Relaxed structures: P63/mmc RhTe(10-10) on Im-3m W(110)

2 cells of RhTe(10-10) on 6 of W(110), with [0001] along [1-1-1]; the film is strained by −3.4% and −3.9% in the plane and +4.4% along its normal. The learned potential PET-MAD placed the film on the substrate, for up to three pairs of terminations. DFT then relaxed up to 6 Å on each side of the interface, with the rest of the substrate held and the rest of the film rigid, and the same atoms of each slab alone.

The interface (16 Rh, 16 Te and 36 W atoms), relaxed in r2SCAN+rVV10:
68
Lattice="-5.4713 0 0 0 -7.7376 0 0 0 40.32" pbc="T T F"
W -4.559 -6.445 6.976
W -1.823 -6.445 6.976
W -5.47 -3.866 6.976
W -2.735 -3.866 6.976
W -3.647 -1.287 6.976
W -0.911 -1.287 6.976
W -5.47 -7.736 9.127
W -2.734 -7.736 9.127
W -3.646 -5.157 9.127
W -0.911 -5.157 9.127
W -4.558 -2.578 9.127
W -1.823 -2.578 9.127
W -4.559 -6.448 11.355
W -1.824 -6.448 11.355
W -2.736 -3.869 11.355
W 0 -3.869 11.355
W -3.647 -1.29 11.355
W -0.912 -1.29 11.355
W -3.644 -5.159 13.585
W -0.907 -5.155 13.588
W -4.559 -2.578 13.59
W -1.826 -2.579 13.598
W -5.468 -0.004 13.591
W -2.732 -0.005 13.583
W -4.54 -6.455 15.806
W -1.816 -6.451 15.803
W -5.459 -3.868 15.821
W -2.729 -3.861 15.838
W -3.641 -1.305 15.846
W -0.907 -1.31 15.83
W -2.673 -7.725 18.003
W -0.908 -5.19 17.974
W -5.407 -0.018 17.999
W -3.641 -5.15 18.074
W -4.542 -2.611 18.075
W -1.819 -2.593 18.129
Rh -4.98 -6.176 20.145
Rh -3.803 -1.02 20.082
Rh -2.31 -6.149 20.178
Te -0.826 -3.92 20.416
Rh -3.612 -3.751 20.525
Te -1.037 -0.654 20.473
Te -3.624 -5.702 22.447
Te -3.64 -1.983 22.576
Te -0.883 -7.686 23.739
Te -0.896 -3.841 23.758
Rh -2.265 -5.757 24.929
Rh -4.995 -5.743 24.943
Rh -4.996 -1.904 24.907
Rh -2.262 -1.902 24.905
Te -3.63 -7.696 26.152
Te -3.63 -3.827 26.152
Te -0.893 -5.763 27.26
Te -0.893 -1.894 27.26
Rh -5.001 -7.697 28.525
Rh -2.261 -7.699 28.525
Rh -5.001 -3.828 28.525
Rh -2.261 -3.831 28.525
Te -3.631 -5.764 29.741
Te -3.631 -1.895 29.741
Te -0.894 -7.702 30.916
Te -0.894 -3.833 30.916
Rh -4.966 -5.77 32.012
Rh -2.295 -5.766 32.012
Rh -4.966 -1.901 32.012
Rh -2.295 -1.897 32.012
Te -3.635 -7.702 33.357
Te -3.635 -3.833 33.357

The strained slab of P63/mmc RhTe(10-10) alone (16 Rh and 16 Te atoms), relaxed in r2SCAN+rVV10:
32
Lattice="-5.4713 0 0 0 -7.7376 0 0 0 26.88" pbc="T T F"
Te -0.879 -5.795 6.898
Te -0.879 -1.926 6.898
Rh -4.99 -7.729 8.164
Rh -2.24 -7.73 8.164
Rh -4.99 -3.86 8.164
Rh -2.24 -3.862 8.164
Te -3.615 -5.795 9.251
Te -3.615 -1.926 9.251
Te -0.879 -7.729 10.421
Te -0.879 -3.861 10.421
Rh -4.983 -5.795 11.622
Rh -2.248 -5.795 11.621
Rh -4.983 -1.926 11.622
Rh -2.248 -1.926 11.621
Te -3.615 -7.729 12.883
Te -3.615 -3.86 12.883
Te -0.879 -5.796 13.99
Te -0.879 -1.927 13.99
Rh -4.987 -7.73 15.255
Rh -2.247 -7.732 15.256
Rh -4.987 -3.861 15.255
Rh -2.247 -3.864 15.256
Te -3.617 -5.797 16.472
Te -3.617 -1.928 16.472
Te -0.879 -7.735 17.647
Te -0.879 -3.867 17.647
Rh -4.951 -5.803 18.743
Rh -2.281 -5.799 18.743
Rh -4.951 -1.935 18.743
Rh -2.281 -1.93 18.743
Te -3.621 -7.735 20.087
Te -3.621 -3.866 20.087
